Relaxed structures: Fm-3m Al(110) on Fm-3m Co2FeSi(110)

2 cells of Al(110) on 1 of Co2FeSi(110), with [001] along [1-10]; the film is strained by −0.7% and −0.7% in the plane and +0.9% along its normal. The learned potential PET-MAD placed the film on the substrate, for up to three pairs of terminations. DFT then relaxed up to 6 Å on each side of the interface, with the rest of the substrate held and the rest of the film rigid, and the same atoms of each slab alone.

The interface (Al18Co12Fe6Si6), relaxed in r2SCAN+rVV10:
42
Lattice="3.9508 0 0 0 5.5873 0 0 0 38.4" pbc="T T F"
Si 1.975 0 7.67
Co 0 1.397 7.67
Fe 1.975 2.794 7.67
Co 0 4.19 7.67
Fe 0 0 9.645
Co 1.975 1.397 9.645
Si 0 2.794 9.645
Co 1.975 4.19 9.645
Si 1.975 0 11.621
Co 0 1.397 11.621
Fe 1.975 2.794 11.621
Co 0 4.19 11.621
Fe 0 0 13.592
Co 1.976 1.391 13.582
Si 0 2.794 13.593
Co 1.975 4.197 13.582
Fe 1.975 2.794 15.538
Si 1.975 0 15.579
Co 0 1.381 15.562
Co 0 4.207 15.562
Co 1.975 1.415 17.488
Si 0 2.794 17.458
Co 1.975 4.173 17.488
Fe 0 0 17.662
Al 1.976 0.002 19.489
Al 1.975 2.795 19.495
Al 0 1.397 20.86
Al 0 4.196 20.859
Al 1.975 0.003 22.278
Al 1.975 2.797 22.294
Al 0 1.404 23.7
Al 0 4.189 23.7
Al 1.975 0.003 25.161
Al 1.975 2.796 25.161
Al 3.949 1.397 26.607
Al 3.949 4.19 26.607
Al 1.976 2.79 27.99
Al 1.976 5.584 27.99
Al 0.001 1.388 29.465
Al 0.001 4.181 29.465
Al 1.977 2.782 30.802
Al 1.977 5.576 30.802

The strained slab of Fm-3m Al(110) alone (Al18), relaxed in r2SCAN+rVV10:
18
Lattice="3.9508 0 0 0 5.5873 0 0 0 25.6" pbc="T T F"
Al 1.977 0.016 7.155
Al 1.977 2.81 7.155
Al 0.002 1.413 8.454
Al 0.002 4.206 8.454
Al 1.977 0.016 9.923
Al 1.977 2.809 9.923
Al 0.002 1.412 11.325
Al 0.002 4.206 11.325
Al 1.977 0.016 12.793
Al 1.977 2.809 12.793
Al 0.001 1.409 14.239
Al 0.001 4.203 14.239
Al 1.978 0.01 15.622
Al 1.978 2.803 15.622
Al 0.003 1.4 17.097
Al 0.003 4.194 17.097
Al 1.979 0.001 18.434
Al 1.979 2.795 18.434
